Relaxed surfaces of Mg3Sc3B10Na2 (P3m1)

Miller indices refer to the conventional cell with roughly a = 3.1 Å, c = 26.4 Å. A slab's termination, or an adsorbate's site, needn't be the most stable one. Unless it was free, the lattice is the bulk crystal's, which may come from another functional.

A (0001) slab (20 B, 6 Mg, 4 Na and 6 Sc atoms), relaxed in r2SCAN+rVV10 with the first 30 atoms held:
36
Lattice="3.1416 0 0 0 5.4415 0 0 0 41.213" pbc="T T F"
B 1.571 0.907 12.044
B 0 1.814 12.046
B 0 3.628 12.044
B 1.571 4.535 12.046
Sc 0 0 13.756
Sc 1.571 2.721 13.756
B 1.571 0.907 15.524
B 0 1.814 15.524
B 0 3.628 15.524
B 1.571 4.535 15.524
Sc 0 0 17.299
Sc 1.571 2.721 17.299
B 1.571 0.907 19.003
B 0 1.814 19.003
B 0 3.628 19.003
B 1.571 4.535 19.003
Mg 0 0 20.77
Mg 1.571 2.721 20.77
B 1.571 0.907 22.538
B 0 1.814 22.538
B 0 3.628 22.538
B 1.571 4.535 22.538
Sc 0 0 24.257
Sc 1.571 2.721 24.257
B 1.571 0.907 25.984
B 0 1.814 25.985
B 0 3.628 25.984
B 1.571 4.535 25.985
Mg 0 0 27.647
Mg 1.571 2.721 27.647
Na 1.571 0.642 7.55
Mg 1.571 2.723 10.357
Mg 0 5.439 10.402
Na 1.571 4.547 30.383
Na 0 1.824 31.145
Na 0 4.544 33.599

A (10-17) slab (50 B, 15 Mg, 10 Na and 15 Sc atoms), relaxed in r2SCAN+rVV10 with the first 26 atoms held:
90
Lattice="3.1416 0 0 1.5708 32.4821 0 0 0 25.0926" pbc="T T F"
B 1.571 1.129 10.703
Mg 1.571 22.907 10.792
B 1.571 29.198 10.867
B 3.142 24.784 11.031
B 1.571 8.912 11.858
B 3.142 4.524 12.04
Mg 3.142 10.79 12.098
B 1.571 0.065 12.172
Sc 1.571 6.448 12.314
Na 3.142 14.23 12.349
B 1.571 28.134 12.336
Mg 3.142 2.028 12.473
B 3.142 23.721 12.501
B 3.142 8.379 12.592
Sc 3.142 30.103 12.642
Na 3.142 17.871 12.745
B 1.571 3.992 12.775
Sc 1.571 25.638 12.769
B 1.571 32.016 12.907
Mg 3.142 21.311 12.996
B 3.142 27.602 13.071
B 1.571 23.188 13.235
B 3.142 7.317 14.062
B 1.571 2.929 14.244
Mg 1.571 9.195 14.302
B 1.571 30.952 14.376
Mg 3.142 13.579 6.978
Na 3.142 17.778 7.053
B 1.571 11.979 7.614
Na 3.142 21.519 7.609
B 3.142 7.639 7.823
Sc 1.571 9.493 7.823
B 1.571 3.135 8.025
Sc 1.571 0.689 8.134
B 3.142 11.508 8.118
B 1.571 31.341 8.148
Mg 3.142 5.169 8.164
B 1.571 7.093 8.346
B 3.142 27.021 8.281
Sc 1.571 28.832 8.286
B 3.142 2.7 8.357
Mg 3.142 24.64 8.548
B 3.142 30.795 8.672
B 1.571 26.444 8.811
B 3.142 10.396 9.613
Na 1.571 15.844 9.633
B 1.571 6.038 9.869
Mg 1.571 12.361 9.916
B 3.142 1.585 9.967
Na 1.571 19.574 10.124
B 3.142 29.695 10.141
Sc 3.142 8.004 10.17
B 1.571 9.921 10.343
B 1.571 25.3 10.309
Mg 1.571 3.611 10.374
Sc 1.571 31.658 10.47
B 3.142 5.545 10.585
Sc 3.142 27.249 10.619
Sc 3.142 4.872 14.478
Mg 1.571 0.425 14.575
B 3.142 26.573 14.559
B 1.571 22.159 14.737
B 1.571 6.803 14.781
Sc 1.571 28.508 14.79
Sc 3.142 24.088 14.934
B 3.142 2.462 14.973
Na 1.571 12.523 14.966
B 3.142 30.468 15.087
Mg 1.571 19.721 15.154
B 1.571 26.081 15.288
Na 1.571 16.242 15.449
B 3.142 21.676 15.462
B 1.571 5.699 16.279
Mg 3.142 7.507 16.544
B 3.142 1.324 16.587
B 3.142 29.395 16.621
Sc 1.571 3.34 16.825
B 3.142 5.131 16.822
B 1.571 24.97 16.756
Mg 1.571 31.326 16.788
B 1.571 0.892 16.916
B 3.142 20.556 16.95
Sc 3.142 26.962 17.11
B 1.571 28.847 17.131
Sc 1.571 22.56 17.256
B 3.142 24.421 17.262
Na 3.142 10.607 17.493
B 1.571 20.08 17.458
Na 3.142 14.339 18.043
Mg 3.142 18.487 18.098

A (0001) slab (10 B, 3 Mg, 2 Na and 3 Sc atoms), relaxed in r2SCAN+rVV10 with the first 14 atoms held:
18
Lattice="3.1416 0 0 -1.5708 2.7207 0 0 0 38.0312" pbc="T T F"
B 1.571 0.907 12.044
B 0 1.814 12.046
Sc 0 0 13.756
B 1.571 0.907 15.524
B 0 1.814 15.524
Sc 0 0 17.299
B 1.571 0.907 19.003
B 0 1.814 19.003
Mg 0 0 20.77
B 1.571 0.907 22.538
B 0 1.814 22.538
Sc 0 0 24.257
B 1.571 0.907 25.984
B 0 1.814 25.985
Na 1.571 0.907 7.362
Mg 0 0 10.389
Mg 0 0 27.644
Na 0 1.814 30.672

A (01-18) slab (50 B, 15 Mg, 10 Na and 15 Sc atoms), relaxed in r2SCAN+rVV10 with the first 36 atoms held:
90
Lattice="3.1416 0 0 0 34.1485 0 0 0 26.1494" pbc="T T F"
Sc 0 1.856 11.024
B 0 13.173 11.079
B 1.571 8.783 11.179
Mg 0 27.208 11.239
Sc 1.571 31.541 11.186
B 0 4.325 11.336
B 1.571 34.059 11.457
Na 1.571 19.606 11.643
B 0 29.644 11.578
Na 1.571 24.369 12.41
B 0 14.33 12.476
B 1.571 9.939 12.577
B 0 5.481 12.733
Mg 0 16.766 12.814
B 1.571 1.067 12.854
Sc 1.571 12.42 12.879
Mg 0 7.999 13.005
B 0 30.801 12.975
Sc 1.571 3.59 13.121
B 1.571 14.907 13.176
B 0 10.517 13.276
Mg 1.571 28.942 13.335
Sc 0 33.275 13.282
B 1.571 6.059 13.432
B 0 1.645 13.553
Na 0 21.34 13.739
B 1.571 31.378 13.675
Na 0 26.104 14.507
B 1.571 16.064 14.572
B 0 11.673 14.673
B 1.571 7.216 14.83
Mg 1.571 18.501 14.911
B 0 2.801 14.951
Sc 0 14.154 14.975
Mg 1.571 9.733 15.101
B 1.571 32.535 15.071
Na 1.571 15.637 6.875
B 0 10.811 8.47
Mg 1.571 25.729 8.542
B 1.571 6.577 8.643
Sc 1.571 9.025 8.578
Mg 0 13.199 8.589
B 0 2.036 8.689
Sc 1.571 0.148 8.854
Mg 0 4.54 8.898
B 0 7.029 8.945
B 0 27.419 8.945
B 1.571 31.751 8.857
B 1.571 11.411 8.975
Sc 0 29.898 8.992
B 1.571 2.62 9.175
Na 0 17.78 9.174
B 0 32.333 9.34
B 1.571 27.918 9.423
Na 0 22.472 9.69
B 1.571 12.612 10.393
B 0 8.27 10.483
B 1.571 3.794 10.652
Mg 1.571 15.031 10.685
B 0 33.53 10.743
Sc 0 10.703 10.824
B 1.571 29.125 10.86
Mg 1.571 6.263 11.009
Sc 0 5.281 15.188
Sc 1.571 0.878 15.321
B 0 16.57 15.297
B 1.571 12.204 15.361
B 0 7.714 15.54
Mg 0 30.683 15.472
B 1.571 3.348 15.641
B 0 33.101 15.76
Na 1.571 23.24 16.467
B 0 17.777 16.735
B 1.571 13.357 16.819
B 1.571 4.542 17.04
Na 1.571 27.924 16.972
B 0 8.946 17.097
Mg 0 11.446 17.137
B 0 0.194 17.174
Sc 1.571 15.786 17.177
B 1.571 18.272 17.204
B 0 13.943 17.32
Sc 1.571 6.953 17.42
B 1.571 9.407 17.423
Sc 0 2.607 17.549
B 0 5.12 17.526
Mg 0 19.97 17.603
Mg 1.571 32.56 17.561
B 1.571 0.801 17.666
Na 0 30.102 19.25

A (01-11) slab (40 B, 12 Mg, 8 Na and 12 Sc atoms), relaxed in r2SCAN+rVV10 with the first 32 atoms held:
72
Lattice="3.1416 0 0 -1.5708 26.4532 0 0 0 27.3486" pbc="T T F"
B 1.571 9.035 11.422
Mg 0 17.726 11.435
B 1.571 5.574 11.78
Sc 0 14.354 11.784
Na 1.571 20.738 12.035
B 1.571 2.113 12.138
Mg 0 10.886 12.142
Sc 0 7.433 12.499
B 1.571 16.167 12.508
Na 0 23.996 12.61
Sc 0 3.909 12.864
B 1.571 12.737 12.863
Mg 0 0.555 13.211
B 1.571 9.221 13.226
B 0 16.258 13.41
B 1.571 5.761 13.584
B 0 12.831 13.765
B 1.571 2.301 13.942
B 0 9.315 14.128
Mg 1.571 18.006 14.141
B 0 5.854 14.486
Sc 1.571 14.634 14.49
Na 0 21.018 14.742
B 0 2.393 14.844
Mg 1.571 11.165 14.849
Sc 1.571 7.713 15.206
B 0 16.447 15.214
Na 1.571 24.276 15.316
Sc 1.571 4.189 15.57
B 0 13.017 15.569
Mg 1.571 0.834 15.917
B 0 9.501 15.932
B 1.571 12.209 7.848
B 1.571 8.733 8.206
B 0 12.315 8.27
B 0 8.716 8.649
Mg 1.571 17.394 8.726
Na 0 20.367 8.785
B 1.571 1.624 8.972
Sc 1.571 14.256 9.08
B 0 1.733 9.387
Na 1.571 23.702 9.38
Mg 1.571 10.623 9.533
Sc 1.571 7.01 9.848
B 0 15.888 9.881
Sc 1.571 3.707 10.184
B 0 12.522 10.156
B 0 8.9 10.542
Mg 1.571 0.062 10.644
B 1.571 16.007 10.732
B 0 5.475 10.941
B 1.571 12.586 11.029
B 0 2.035 11.252
B 1.571 16.516 16.099
B 0 6.056 16.323
B 1.571 13.117 16.404
B 0 2.579 16.632
Mg 0 18.496 16.718
B 1.571 9.59 16.767
B 1.571 6.157 17.201
Sc 0 14.774 17.214
B 1.571 2.704 17.484
Mg 0 11.436 17.452
Sc 0 8.134 17.907
B 1.571 16.805 17.958
Na 1.571 21.339 17.957
Sc 0 4.392 18.264
B 0 16.909 18.366
Mg 0 1.23 18.646
Na 0 24.695 18.564
B 1.571 6.353 19.086
B 0 6.397 19.526

A (01-13) slab (40 B, 12 Mg, 8 Na and 12 Sc atoms), relaxed in r2SCAN+rVV10 with the first 32 atoms held:
72
Lattice="3.1416 0 0 -1.5708 27.5498 0 0 0 27.2283" pbc="T T F"
B 0 10.377 11.452
B 1.571 6.785 11.617
Mg 1.571 12.333 11.795
B 1.571 17.85 11.983
B 0 14.29 12.137
Mg 0 1.607 12.273
Na 0 26.086 12.276
Mg 0 19.708 12.356
Na 1.571 22.779 12.353
B 0 7.054 12.483
B 1.571 3.464 12.647
Sc 1.571 9.018 12.823
B 1.571 14.559 13.003
B 0 10.914 13.185
Sc 0 16.47 13.36
B 0 3.731 13.514
B 1.571 18.389 13.714
Sc 1.571 5.634 13.873
B 1.571 11.183 14.051
B 0 7.591 14.215
Mg 0 13.139 14.393
B 0 18.656 14.581
B 1.571 15.096 14.736
Mg 1.571 2.413 14.872
Na 1.571 26.893 14.875
Mg 1.571 20.514 14.955
Na 0 23.585 14.951
B 1.571 7.86 15.081
B 0 4.27 15.246
Sc 0 9.824 15.422
B 0 15.365 15.602
B 1.571 11.72 15.783
B 1.571 1.855 7.897
B 0 2.024 8.275
B 0 9.691 8.334
Sc 1.571 4.193 8.603
B 1.571 9.767 8.756
B 0 5.835 9.221
Na 0 21.713 9.249
Na 1.571 25.115 9.195
Mg 0 11.758 9.253
Mg 1.571 18.763 9.735
Mg 1.571 0.604 9.825
B 1.571 13.542 9.771
B 1.571 6.2 9.908
B 0 2.665 10.048
Sc 0 8.132 10.186
B 0 13.858 10.286
B 1.571 10.136 10.613
Sc 1.571 15.73 10.747
B 1.571 2.906 10.878
B 0 17.581 11.184
Sc 0 4.802 11.329
Sc 1.571 17.281 15.916
B 1.571 4.588 16.048
B 0 19.185 16.356
Sc 0 6.486 16.505
B 0 11.934 16.609
B 1.571 8.445 16.856
Mg 1.571 13.929 17.011
B 1.571 19.416 17.189
B 0 15.854 17.326
Mg 0 21.479 17.429
Mg 0 3.418 17.504
B 0 8.825 17.534
Na 1.571 0.446 17.97
Sc 1.571 10.63 18.008
B 1.571 16.203 18.034
Na 1.571 24.551 18.026
Sc 0 17.848 18.651
B 1.571 20.038 18.964
B 0 20.199 19.339

A (01-18) slab (50 B, 15 Mg, 10 Na and 15 Sc atoms), relaxed in r2SCAN+rVV10 with the first 34 atoms held:
90
Lattice="3.1416 0 0 0 34.1485 0 0 0 25.3176" pbc="T T F"
Mg 1.571 15.032 10.718
Sc 0 10.686 10.782
B 0 33.481 10.758
Mg 1.571 6.265 10.908
B 1.571 29.067 10.878
Sc 0 1.856 11.024
B 0 13.173 11.079
B 1.571 8.783 11.179
Mg 0 27.208 11.239
Sc 1.571 31.541 11.186
B 0 4.325 11.336
B 1.571 34.059 11.457
Na 1.571 19.606 11.643
B 0 29.644 11.578
Na 1.571 24.369 12.41
B 0 14.33 12.476
B 1.571 9.939 12.577
B 0 5.481 12.733
Mg 0 16.766 12.814
B 1.571 1.067 12.854
Sc 1.571 12.42 12.879
Mg 0 7.999 13.005
B 0 30.801 12.975
Sc 1.571 3.59 13.121
B 1.571 14.907 13.176
B 0 10.517 13.276
Mg 1.571 28.942 13.335
Sc 0 33.275 13.282
B 1.571 6.059 13.432
B 0 1.645 13.553
Na 0 21.34 13.739
B 1.571 31.378 13.675
Na 0 26.104 14.507
B 1.571 16.064 14.572
Na 1.571 15.797 6.851
Na 1.571 19.991 7.27
Mg 1.571 25.838 8.294
B 0 10.828 8.44
B 1.571 6.574 8.586
Sc 1.571 9.028 8.558
Mg 0 13.231 8.583
B 0 2.017 8.691
Sc 1.571 0.127 8.86
Mg 0 4.522 8.875
B 0 7.03 8.908
B 0 27.4 8.943
B 1.571 31.726 8.858
B 1.571 11.423 8.951
Sc 0 29.877 9.001
B 1.571 2.604 9.175
Na 0 17.614 9.324
B 0 32.31 9.344
B 1.571 27.891 9.455
Na 0 22.538 9.601
B 1.571 12.614 10.388
B 0 8.272 10.471
B 1.571 3.789 10.649
B 0 11.637 14.66
Mg 1.571 18.496 14.825
B 1.571 7.223 14.875
Sc 0 14.124 14.913
B 0 2.773 14.963
Mg 1.571 9.718 15.004
B 1.571 32.528 15.071
Sc 0 5.278 15.194
Sc 1.571 0.858 15.33
B 1.571 12.181 15.342
B 0 16.557 15.286
Mg 0 30.686 15.436
B 0 7.723 15.563
B 1.571 3.326 15.652
B 0 33.079 15.761
Na 1.571 23.262 16.468
B 0 17.775 16.703
B 1.571 13.341 16.786
B 1.571 4.52 17.048
B 0 8.936 17.094
Mg 0 11.428 17.097
Sc 1.571 15.774 17.141
B 1.571 18.275 17.145
Na 1.571 28.21 17.089
B 0 0.143 17.204
B 0 13.928 17.274
Sc 1.571 6.928 17.447
B 1.571 9.388 17.39
B 0 5.097 17.536
Mg 0 19.993 17.497
Mg 1.571 32.487 17.518
Sc 0 2.576 17.553
B 1.571 0.75 17.687

A (01-12) slab (40 B, 12 Mg, 8 Na and 12 Sc atoms), relaxed in r2SCAN+rVV10 with the first 30 atoms held:
72
Lattice="3.1416 0 0 0 26.8697 0 0 0 26.2873" pbc="T T F"
B 1.571 2.539 11.003
B 1.571 9.721 11.37
Mg 1.571 18.553 11.396
Sc 0 4.399 11.544
B 0 13.367 11.542
Na 0 21.611 11.689
Na 1.571 24.91 11.933
B 1.571 6.314 12.074
Sc 1.571 15.234 12.082
Mg 0 1.097 12.227
B 0 9.905 12.258
B 0 17.11 12.62
B 1.571 2.908 12.779
Mg 1.571 11.819 12.788
B 0 6.498 12.962
B 0 13.734 13.318
Sc 1.571 8.42 13.491
B 1.571 17.292 13.509
B 0 3.09 13.667
B 0 10.272 14.034
Mg 0 19.104 14.06
Sc 1.571 4.95 14.209
B 1.571 13.918 14.206
Na 1.571 22.162 14.354
Na 0 25.461 14.598
B 0 6.865 14.739
Sc 0 15.785 14.746
Mg 1.571 1.648 14.892
B 1.571 10.456 14.922
B 1.571 17.661 15.284
B 1.571 1.752 7.915
B 0 1.888 8.308
B 0 12.718 8.387
Na 1.571 20.908 8.5
Mg 0 17.946 8.733
Sc 1.571 4.017 8.82
B 1.571 12.871 8.799
Na 0 24.275 8.762
B 0 9.381 9.063
Sc 0 14.865 9.413
B 1.571 9.406 9.516
B 0 5.613 9.568
Mg 1.571 0.343 9.721
B 1.571 16.571 10.037
B 0 2.371 10.132
Mg 0 11.332 10.235
B 1.571 5.898 10.299
B 1.571 13.247 10.663
Sc 0 7.756 10.815
B 0 16.774 10.872
Mg 0 12.357 15.404
B 0 3.496 15.454
B 1.571 7.03 15.612
B 1.571 14.252 15.947
Sc 0 8.979 16.088
B 0 17.814 16.158
B 1.571 3.717 16.282
Mg 1.571 19.848 16.59
B 1.571 10.83 16.682
B 0 14.439 16.779
Sc 0 5.555 16.914
B 1.571 7.481 17.415
Sc 1.571 16.163 17.429
B 0 10.973 17.507
Na 0 22.835 17.506
Mg 0 2.403 17.606
Na 1.571 26.271 17.776
Mg 1.571 12.872 18.001
B 0 18.268 17.977
B 0 7.8 18.122
B 1.571 18.406 18.371
Sc 1.571 9.517 18.778

A (10-10) slab (40 B, 12 Mg, 8 Na and 12 Sc atoms), relaxed in r2SCAN+rVV10 with the first 36 atoms held:
72
Lattice="3.1416 0 0 0 26.313 0 0 0 26.6898" pbc="T T F"
B 1.571 1.655 11.078
B 1.571 5.135 11.078
B 1.571 8.614 11.078
B 1.571 12.149 11.078
B 1.571 15.595 11.078
Na 1.571 23.374 11.078
Sc 0 3.367 11.985
Sc 0 6.91 11.985
Mg 0 10.381 11.985
Sc 0 13.868 11.985
Mg 0 17.258 11.985
Mg 0 26.308 11.985
B 1.571 1.657 12.891
B 1.571 5.135 12.891
B 1.571 8.614 12.891
B 1.571 12.149 12.891
B 1.571 15.597 12.891
Na 1.571 20.192 12.891
B 0 1.655 13.798
B 0 5.135 13.798
B 0 8.614 13.798
B 0 12.149 13.798
B 0 15.595 13.798
Na 0 23.374 13.798
Sc 1.571 3.367 14.705
Sc 1.571 6.91 14.705
Mg 1.571 10.381 14.705
Sc 1.571 13.868 14.705
Mg 1.571 17.258 14.705
Mg 1.571 26.308 14.705
B 0 1.657 15.612
B 0 5.135 15.612
B 0 8.614 15.612
B 0 12.149 15.612
B 0 15.597 15.612
Na 0 20.192 15.612
B 1.571 8.637 7.846
B 1.571 1.49 7.879
B 1.571 12.11 7.856
Na 0 23.435 7.872
B 0 1.557 8.303
B 0 8.573 8.284
B 0 12.173 8.289
Mg 1.571 17.198 9.245
Sc 1.571 3.44 9.301
Sc 1.571 6.757 9.304
Sc 1.571 14.018 9.283
Mg 1.571 10.372 9.371
Mg 1.571 26.09 9.392
Na 0 20.203 9.569
B 0 1.671 10.189
B 0 5.122 10.235
B 0 8.564 10.188
B 0 12.189 10.193
B 0 15.576 10.233
B 1.571 8.615 16.45
B 1.571 1.688 16.463
B 1.571 5.152 16.513
B 1.571 12.16 16.453
B 1.571 15.572 16.5
Na 1.571 23.387 17.127
Mg 0 10.384 17.323
Mg 0 17.468 17.306
Sc 0 3.292 17.404
Sc 0 7.046 17.426
Sc 0 13.729 17.428
Mg 0 0.092 17.46
B 1.571 5.156 18.409
B 1.571 15.675 18.379
B 0 15.735 18.796
Na 1.571 20.148 18.803
B 0 5.157 18.854

A (10-19) slab (60 B, 18 Mg, 12 Na and 18 Sc atoms), relaxed in r2SCAN+rVV10 with the first 42 atoms held:
108
Lattice="3.1416 0 0 1.5708 35.9439 0 0 0 28.0023" pbc="T T F"
B 1.571 32.481 11.753
Mg 1.571 3.367 11.914
B 3.142 18.004 11.909
B 1.571 0.913 12.109
Mg 3.142 15.552 12.104
B 1.571 22.404 12.286
Sc 1.571 19.874 12.41
Na 1.571 6.75 12.585
B 1.571 17.385 12.572
B 3.142 26.804 12.665
Sc 3.142 24.321 12.831
B 3.142 21.786 12.95
B 1.571 31.245 13.081
Mg 1.571 28.716 13.204
B 1.571 26.186 13.329
Na 1.571 10.315 13.425
B 3.142 35.623 13.438
Sc 3.142 33.122 13.588
B 3.142 30.628 13.745
Mg 3.142 1.513 13.906
B 1.571 16.151 13.9
Mg 1.571 13.698 14.096
B 1.571 35.004 14.101
B 3.142 20.55 14.278
Sc 3.142 18.021 14.402
Na 3.142 4.897 14.577
B 3.142 15.532 14.563
B 1.571 24.951 14.656
Sc 1.571 22.468 14.823
B 1.571 19.933 14.942
B 3.142 29.392 15.073
Mg 3.142 26.862 15.196
B 3.142 24.333 15.32
Na 3.142 8.462 15.417
B 1.571 33.769 15.43
Sc 1.571 31.268 15.58
B 1.571 28.774 15.737
B 3.142 14.297 15.892
Mg 3.142 35.603 15.898
Mg 3.142 11.845 16.088
B 3.142 33.15 16.092
B 1.571 18.697 16.27
Na 3.142 16.536 6.736
Mg 3.142 19.418 8.087
B 3.142 21.798 8.126
Sc 1.571 23.598 8.36
B 1.571 26.098 8.522
B 1.571 21.166 8.575
Sc 3.142 27.924 8.728
Na 1.571 14.301 8.928
B 3.142 30.372 8.913
B 3.142 25.494 8.971
B 1.571 29.906 9.184
Mg 3.142 5.001 9.324
Mg 1.571 32.389 9.312
B 1.571 34.886 9.28
Sc 1.571 0.789 9.533
B 1.571 3.277 9.605
B 3.142 34.282 9.723
B 1.571 19.845 9.922
B 3.142 2.744 10.042
Na 3.142 8.825 10.048
Mg 1.571 17.421 10.071
B 3.142 24.213 10.296
Sc 3.142 21.729 10.474
B 3.142 19.232 10.564
B 1.571 28.597 10.644
Sc 1.571 26.133 10.868
B 1.571 23.62 10.95
B 3.142 33.047 11.108
Na 3.142 12.283 11.19
B 3.142 28.057 11.302
Mg 3.142 30.565 11.313
B 3.142 1.453 11.416
Sc 1.571 34.954 11.656
Sc 1.571 16.206 16.355
B 1.571 13.75 16.58
B 3.142 23.11 16.637
Na 1.571 2.927 16.813
Sc 3.142 20.617 16.75
B 3.142 18.133 16.942
Mg 1.571 25.01 17.09
B 1.571 27.514 17.1
B 1.571 22.527 17.284
B 3.142 31.934 17.429
Sc 3.142 29.441 17.528
B 3.142 26.973 17.75
Mg 1.571 33.743 17.924
Na 1.571 6.378 17.95
B 1.571 12.459 17.954
B 1.571 31.318 18.074
B 3.142 16.858 18.271
B 3.142 11.919 18.395
Sc 3.142 14.403 18.46
Mg 1.571 10.199 18.671
B 1.571 16.255 18.704
B 1.571 21.27 18.677
Sc 1.571 18.791 18.853
Na 3.142 0.917 19.078
B 3.142 20.667 19.112
Mg 3.142 23.162 19.08
B 3.142 25.641 19.217
B 1.571 30.028 19.419
B 1.571 25.179 19.484
Sc 1.571 27.622 19.689
B 3.142 29.397 19.888
Mg 3.142 31.776 19.909
Na 3.142 34.644 21.278
